Relaxed surfaces of LaTlPt2Fe6Sb24 (R-3)

Miller indices refer to the conventional cell with roughly a = 13.1 Å, c = 16.0 Å. A slab's termination, or an adsorbate's site, needn't be the most stable one. Unless it was free, the lattice is the bulk crystal's, which may come from another functional.

A (10-11) slab (12 Fe, 2 La, 4 Pt, 48 Sb and 2 Tl atoms), relaxed in r2SCAN with the first 34 atoms held:
68
Lattice="9.214 0 0 -0.0081 9.214 0 0 0 32.7234" pbc="T T F"
Sb 3.129 1.427 12.428
Sb 6.123 1.482 12.524
Sb 3.05 7.699 12.513
La 9.19 9.198 12.519
Sb 6.044 7.754 12.609
Sb 9.103 3.129 13.962
Sb 6.073 4.594 14.047
Sb 3.149 4.681 13.975
Sb 9.196 6.123 14.017
Pt 2.273 2.275 14.812
Fe 6.909 2.263 14.804
Fe 2.261 6.911 14.8
Fe 6.909 6.91 14.803
Sb 4.577 7.667 15.638
Sb 7.689 9.19 15.592
Sb 4.678 1.437 15.689
Sb 1.416 9.104 15.665
Sb 7.732 6.023 17.034
Sb 7.663 3.099 17.121
Tl 4.583 4.587 17.126
Sb 1.502 6.074 17.13
Sb 1.433 3.15 17.217
Sb 7.749 0.069 18.586
Sb 4.588 1.506 18.613
Sb 4.487 7.736 18.562
Sb 1.468 9.198 18.659
Fe 2.257 2.263 19.448
Fe 2.256 6.91 19.447
Pt 6.893 6.899 19.44
Fe 6.904 2.262 19.451
Sb 9.183 3.05 20.234
Sb 3.093 4.58 20.204
Sb 6.016 4.492 20.276
Sb 0.062 6.044 20.289
Tl 4.567 5.134 7.504
Sb 7.702 6.25 7.765
Sb 1.505 3.076 7.882
Sb 7.778 3.311 8.033
Sb 1.393 5.998 8.008
Sb 4.519 7.807 9.216
Sb 7.861 0.071 9.39
Sb 4.608 1.474 9.563
Sb 1.423 9.19 9.607
Fe 2.295 2.249 10.182
Fe 6.898 2.297 10.179
Fe 2.253 6.934 10.214
Pt 6.906 6.931 10.25
Sb 0.002 3.075 10.94
Sb 3.117 4.6 10.924
Sb 6.01 4.524 11.017
Sb 0.063 6.037 11.043
Sb 3.162 1.401 21.587
Sb 6.104 1.465 21.696
Sb 3.065 7.674 21.691
La -0.006 9.18 21.65
Sb 6.011 7.749 21.787
Sb 3.138 4.656 23.245
Sb 9.096 3.123 23.316
Sb 6.042 4.58 23.311
Sb 9.178 6.1 23.374
Pt 2.301 2.191 23.901
Fe 6.825 2.182 23.91
Fe 2.318 6.974 23.907
Fe 6.828 6.965 23.93
Sb 4.567 7.645 24.742
Sb 7.727 9.184 24.653
Sb 4.665 1.439 24.817
Sb 1.358 9.1 24.762

A (3-1-24) slab (24 Fe, 4 La, 8 Pt, 96 Sb and 4 Tl atoms), relaxed in r2SCAN:
136
Lattice="9.214 0 0 -0.0162 29.1448 0 0 0 27.3163" pbc="T T F"
Fe 6.976 3.045 8.093
Fe 6.844 17.489 8.127
Sb 3.139 13.137 8.735
Sb 6.156 13.069 8.687
Tl 4.396 29.074 8.727
Sb 4.669 3.4 8.759
Sb 9.134 8.324 8.763
Sb 9.148 17.898 8.755
Sb 4.476 22.897 8.787
Sb 7.592 27.642 8.758
Sb 1.363 27.67 8.79
Sb 1.51 4.779 9.261
Sb 7.816 4.974 9.314
Sb 3.053 19.514 9.302
Sb 7.801 24.319 9.338
Sb 3.235 9.749 9.407
Sb 5.967 19.385 9.362
Sb 1.386 24.204 9.449
Pt 2.262 7.313 9.451
Fe 6.976 7.357 9.455
Sb 6.046 9.66 9.497
Fe 2.317 21.919 9.462
Pt 6.833 21.9 9.474
La 0.061 14.487 9.588
Sb 3.106 15.975 9.585
Sb 7.71 1.325 9.654
Sb 4.705 6.246 9.683
Sb 0.044 20.846 9.665
Sb 1.436 1.295 9.816
Sb 0.006 11.031 9.841
Sb 6.091 15.877 9.787
Sb 4.565 25.645 9.876
Fe 2.271 11.687 10.69
Fe 6.946 11.691 10.698
Fe 2.261 26.196 10.719
Fe 6.853 26.198 10.751
Sb 4.496 2.503 11.537
Sb 9.082 17.126 11.592
Sb 4.602 12.173 11.688
Sb 9.167 26.733 11.665
Sb 7.67 7.346 11.813
Sb 3.034 21.883 11.783
Sb 1.374 7.306 11.901
Sb 5.965 21.927 11.926
Sb 1.507 3.904 12.093
Sb 7.76 4.005 12.111
Pt 2.26 16.002 12.126
Sb 3.124 18.567 12.117
Fe 2.261 1.447 12.198
Pt 6.91 1.449 12.191
Tl 4.55 8.646 12.234
Sb 7.658 13.578 12.22
Fe 6.898 15.983 12.167
Sb 6.052 18.461 12.172
Sb 5.99 28.062 12.245
Sb 3.097 28.163 12.165
Sb 1.463 13.463 12.271
La 9.112 23.336 12.365
Sb 4.614 5.346 12.537
Sb 9.17 19.972 12.544
Sb 7.746 10.139 12.609
Sb 3.104 24.706 12.601
Sb 0.074 0.339 12.722
Sb 1.504 10.131 12.691
Sb 6.079 24.753 12.734
Sb 4.652 14.942 12.764
Fe 2.223 20.41 13.636
Fe 6.888 20.416 13.647
Fe 2.269 5.788 13.669
Fe 6.934 5.794 13.68
Sb 3.078 1.451 14.582
Sb 4.506 11.262 14.552
Sb 7.653 16.072 14.626
Sb 9.083 25.865 14.594
Sb 6.053 1.497 14.715
Sb 1.412 16.065 14.707
Sb 9.201 6.232 14.773
Sb 4.543 20.857 14.779
La 0.045 2.867 14.951
Sb 7.695 12.741 15.046
Sb 3.105 7.743 15.145
Fe 2.259 10.221 15.149
Sb 1.499 12.626 15.096
Tl 4.607 17.558 15.082
Pt 2.247 24.754 15.125
Fe 6.896 24.757 15.118
Sb 3.151 27.286 15.071
Sb 6.034 7.636 15.199
Pt 6.897 10.202 15.19
Sb 1.397 22.198 15.205
Sb 7.65 22.299 15.223
Sb 6.044 27.186 15.151
Sb 3.192 4.276 15.39
Sb 7.784 18.897 15.415
Sb 6.123 4.321 15.533
Sb 1.487 18.858 15.503
Sb 4.555 14.031 15.629
Sb 0.075 9.077 15.724
Sb 9.188 28.616 15.651
Sb 4.661 23.701 15.779
Fe 2.304 0.006 16.565
Fe 6.896 0.007 16.597
Fe 2.212 14.513 16.618
Fe 6.886 14.517 16.626
Sb 4.592 0.559 17.44
Sb 3.066 10.326 17.53
Sb 9.151 15.173 17.475
Sb 7.721 24.909 17.5
Sb 4.452 19.957 17.633
Sb 9.113 5.358 17.651
Sb 6.051 10.229 17.732
La 9.096 11.716 17.728
Sb 1.447 24.879 17.662
Pt 2.324 4.303 17.842
Sb 3.111 16.543 17.819
Sb 7.772 2 17.867
Fe 6.841 4.285 17.854
Sb 5.922 16.454 17.91
Fe 2.181 18.846 17.861
Pt 6.895 18.89 17.865
Sb 1.356 1.884 17.978
Sb 6.104 6.69 18.015
Sb 3.19 6.818 17.954
Sb 1.341 21.229 18.002
Sb 7.647 21.424 18.055
Sb 4.681 3.306 18.53
Sb 7.778 27.679 18.527
Sb 0.009 8.306 18.561
Sb 3.002 13.134 18.629
Sb 6.018 13.067 18.581
Sb 0.023 17.88 18.554
Sb 4.488 22.803 18.558
Tl 4.745 26.275 18.589
Sb 1.549 27.706 18.559
Fe 2.313 8.715 19.189
Fe 2.181 23.159 19.223

A (10-11) slab (12 Fe, 2 La, 4 Pt, 48 Sb and 2 Tl atoms), relaxed in r2SCAN with the first 39 atoms held:
68
Lattice="9.214 0 0 -0.0081 9.214 0 0 0 33.9806" pbc="T T F"
Sb 3.129 1.427 12.341
Sb 6.123 1.482 12.437
Sb 3.05 7.699 12.426
La 9.19 9.198 12.431
Sb 6.044 7.754 12.522
Sb 9.103 3.129 13.875
Sb 3.149 4.681 13.887
Sb 9.196 6.123 13.929
Sb 6.073 4.594 13.959
Pt 2.273 2.275 14.724
Fe 6.909 2.263 14.717
Fe 2.261 6.911 14.712
Fe 6.909 6.91 14.716
Sb 7.689 9.19 15.505
Sb 4.678 1.437 15.602
Sb 4.577 7.667 15.551
Sb 1.416 9.104 15.578
Sb 7.732 6.023 16.947
Sb 7.663 3.099 17.034
Tl 4.583 4.587 17.038
Sb 1.502 6.074 17.043
Sb 1.433 3.15 17.13
Sb 7.749 0.069 18.498
Sb 4.588 1.506 18.525
Sb 4.487 7.736 18.474
Sb 1.468 9.198 18.572
Fe 2.257 2.263 19.361
Fe 6.904 2.262 19.364
Fe 2.256 6.91 19.359
Pt 6.893 6.899 19.352
Sb 9.183 3.05 20.147
Sb 3.093 4.58 20.117
Sb 6.016 4.492 20.189
Sb 0.062 6.044 20.202
Sb 3.121 1.419 21.555
Sb 3.042 7.691 21.64
La 9.182 9.19 21.645
Sb 6.115 1.474 21.651
Sb 6.036 7.746 21.736
Tl 4.227 5.021 7.672
Sb 7.653 2.538 7.771
Sb 1.29 3.218 7.927
Sb 0.901 6.048 8.046
Sb 7.893 0.046 9.234
Sb 4.569 7.81 9.166
Sb 4.63 1.492 9.473
Sb 1.5 9.21 9.515
Fe 2.309 2.26 10.094
Fe 2.299 6.949 10.082
Fe 6.918 2.266 10.182
Pt 6.893 6.97 10.186
Sb 9.206 3.067 10.889
Sb 6.046 4.533 10.888
Sb 3.135 4.61 10.857
Sb 0.048 6.023 10.875
Sb 5.807 4.586 23.051
Sb 9.083 3.143 23.239
Sb 2.982 4.677 23.227
Sb 9.17 6.118 23.303
Fe 2.256 7.01 23.834
Pt 2.238 2.191 23.863
Fe 6.786 2.355 23.977
Fe 6.796 6.804 23.997
Sb 4.509 7.694 24.692
Sb 7.653 9.193 24.685
Sb 4.598 1.434 24.788
Sb 1.287 9.109 24.762
Sb 7.229 4.606 25.466

A (11-20) slab (12 Fe, 2 La, 4 Pt, 48 Sb and 2 Tl atoms), relaxed in r2SCAN with the first 26 atoms held:
68
Lattice="9.214 0 0 -0.0162 13.0248 0 0 0 27.7112" pbc="T T F"
Tl 4.607 0 12.16
Fe 2.281 3.285 12.157
Pt 6.917 3.271 12.16
La -0.008 6.512 12.16
Fe 6.917 9.74 12.163
Pt 2.281 9.754 12.16
Sb 3.067 5.45 13.216
Sb 6.06 5.556 13.245
Sb 7.671 11.971 13.209
Sb 1.441 12.074 13.241
Sb 0.086 3.268 13.365
Sb 4.686 9.783 13.373
Sb 3.117 2.173 14.341
Sb 7.705 8.681 14.338
Sb 6.04 2.162 14.454
Sb 1.433 8.673 14.45
Fe 2.281 0.001 15.445
Fe 6.928 0.003 15.448
Sb 9.207 1.113 15.444
Sb -0.001 5.399 15.394
Fe 2.278 6.51 15.39
Fe 6.925 6.512 15.393
Sb 4.593 7.637 15.448
Sb 4.596 11.9 15.39
Sb 3.165 4.35 16.384
Sb 7.757 10.865 16.388
Sb 7.735 2.02 7.848
Sb 1.45 2.043 7.89
Sb 3.125 8.533 7.863
Sb 6.038 8.556 7.913
Sb -0.006 12.036 8.932
Sb 4.603 5.485 8.952
Sb -0.007 7.383 9.021
Fe 2.271 0 9.055
Sb 4.613 0.82 9.109
Fe 2.314 6.492 9.077
Fe 6.869 6.511 9.082
Fe 6.926 13.001 9.053
Sb 7.753 4.265 9.774
Sb 3.143 10.77 9.781
Sb 1.478 4.256 9.904
Sb 6.077 10.764 9.92
Sb 4.517 3.209 10.875
Sb 9.119 9.718 10.859
Sb 7.784 0.979 11.109
Sb 1.515 1.093 11.132
Sb 3.165 7.496 11.105
Sb 6.112 7.612 11.126
Sb 1.518 10.842 16.431
Sb 6.042 4.393 16.479
Sb 3.139 0.894 17.648
Sb 9.102 3.202 17.599
Sb 7.747 7.4 17.636
Sb 4.502 9.709 17.557
Sb 6.124 1.006 17.674
Sb 1.55 7.478 17.707
La 9.192 12.886 18.425
Pt 2.332 3.272 18.599
Fe 6.786 3.329 18.575
Fe 2.178 9.905 18.59
Pt 6.952 9.803 18.661
Sb 4.684 3.335 19.638
Sb 7.768 5.362 19.738
Sb 1.493 5.482 19.839
Sb 0.112 9.536 19.761
Sb 3.119 11.898 19.813
Sb 6.134 11.996 19.913
Tl 5.694 7.852 20.468

A (11-20) slab (12 Fe, 2 La, 4 Pt, 48 Sb and 2 Tl atoms), relaxed in r2SCAN with the first 26 atoms held:
68
Lattice="9.214 0 0 -0.0162 13.0248 0 0 0 27.7112" pbc="T T F"
Tl 4.607 0 12.16
Fe 2.281 3.285 12.157
Pt 6.917 3.271 12.16
La -0.008 6.512 12.16
Fe 6.917 9.74 12.163
Pt 2.281 9.754 12.16
Sb 3.067 5.45 13.216
Sb 6.06 5.556 13.245
Sb 7.671 11.971 13.209
Sb 1.441 12.074 13.241
Sb 0.086 3.268 13.365
Sb 4.686 9.783 13.373
Sb 3.117 2.173 14.341
Sb 7.705 8.681 14.338
Sb 6.04 2.162 14.454
Sb 1.433 8.673 14.45
Fe 2.281 0.001 15.445
Fe 6.928 0.003 15.448
Sb 9.207 1.113 15.444
Sb -0.001 5.399 15.394
Fe 2.278 6.51 15.39
Fe 6.925 6.512 15.393
Sb 4.593 7.637 15.448
Sb 4.596 11.9 15.39
Sb 3.165 4.35 16.384
Sb 7.757 10.865 16.388
Sb 7.731 2.021 7.85
Sb 1.447 2.044 7.894
Sb 3.124 8.537 7.871
Sb 6.037 8.561 7.92
Sb 4.602 5.483 8.942
Sb -0.007 12.031 8.919
Sb -0.009 7.373 9.015
Fe 2.269 0.003 9.057
Sb 4.612 0.823 9.107
Fe 2.31 6.493 9.084
Fe 6.87 6.513 9.088
Fe 6.925 13.002 9.056
Sb 7.749 4.265 9.774
Sb 3.14 10.775 9.787
Sb 1.476 4.257 9.907
Sb 6.074 10.768 9.928
Sb 9.119 9.714 10.849
Sb 4.517 3.208 10.87
Sb 7.785 0.979 11.11
Sb 1.515 1.093 11.132
Sb 3.165 7.495 11.107
Sb 6.112 7.611 11.127
Sb 1.52 10.842 16.432
Sb 6.045 4.39 16.48
Sb 3.142 0.895 17.648
Sb 9.105 3.203 17.598
Sb 7.747 7.403 17.63
Sb 4.504 9.708 17.556
Sb 6.124 1.007 17.673
Sb 1.548 7.477 17.707
La 9.196 12.894 18.426
Pt 2.333 3.271 18.604
Fe 6.791 3.322 18.579
Fe 2.18 9.907 18.591
Pt 6.955 9.806 18.659
Sb 4.688 3.322 19.641
Sb 7.777 5.353 19.73
Sb 1.498 5.475 19.845
Sb 0.116 9.551 19.767
Sb 3.131 11.899 19.81
Sb 6.141 12 19.912
Tl 5.849 7.885 20.561

A (01-12) slab (12 Fe, 2 La, 4 Pt, 48 Sb and 2 Tl atoms), relaxed in r2SCAN with the first 24 atoms held:
68
Lattice="9.214 0 0 0 13.0363 0 0 0 27.6295" pbc="T T F"
Pt 2.273 0 12.186
Sb 9.103 1.205 12.189
Sb 0.07 5.313 12.213
Fe 2.264 6.521 12.23
Pt 6.901 6.518 12.216
Sb 4.495 7.731 12.187
Sb 4.678 11.823 12.215
Fe 6.909 13.033 12.173
Sb 6.073 2.181 13.284
Sb 3.149 2.294 13.295
Sb 1.477 8.696 13.289
Sb 7.749 8.808 13.297
Sb 9.196 3.284 14.344
Sb 4.588 9.806 14.332
Sb 3.05 5.462 14.395
Sb 7.663 11.987 14.403
Sb 6.044 5.433 14.501
Sb 1.433 11.955 14.507
Tl 4.583 0 15.457
Fe 2.261 3.288 15.455
Fe 6.909 3.285 15.457
La 9.19 6.518 15.457
Fe 6.904 9.748 15.46
Fe 2.257 9.751 15.458
Tl 6.097 8.044 7.121
Sb 3.103 11.905 7.812
Sb 6.13 11.925 7.817
Sb 1.491 5.385 7.876
Sb 7.726 5.363 7.92
Sb 0.012 9.725 7.995
Sb 4.601 3.419 8.156
Fe 2.383 3.325 9.049
Fe 2.191 9.879 9.031
Fe 7.006 9.869 9
Fe 6.81 3.29 9.053
La 9.176 12.96 9.227
Sb 3.126 1.034 9.841
Sb 9.209 3.252 9.932
Sb 1.578 7.493 9.933
Sb 7.782 7.545 9.901
Sb 6.108 1.01 9.966
Sb 4.588 9.728 9.981
Sb 3.13 4.391 11.146
Sb 6.004 4.254 11.152
Sb 1.435 10.732 11.16
Sb 7.669 10.837 11.166
Sb 7.783 1.135 16.366
Sb 3.174 7.652 16.371
Sb 1.499 1.086 16.483
Sb 6.106 7.609 16.492
Sb 4.58 3.215 16.655
Sb 9.186 9.725 16.67
Sb 1.405 4.167 17.676
Sb 7.691 4.272 17.699
Sb 6.008 10.689 17.663
Sb 3.09 10.783 17.692
Sb 4.471 0.939 18.529
Pt 2.301 6.5 18.496
Fe 6.842 6.52 18.529
Pt 6.917 13.023 18.523
Fe 2.216 0.01 18.56
Sb 9.092 7.52 18.629
Sb 4.672 5.373 18.701
Sb 0.066 11.911 18.721
Sb 5.974 8.578 19.725
Sb 1.373 2.063 19.756
Sb 7.687 2.19 19.779
Sb 3.079 8.7 19.772
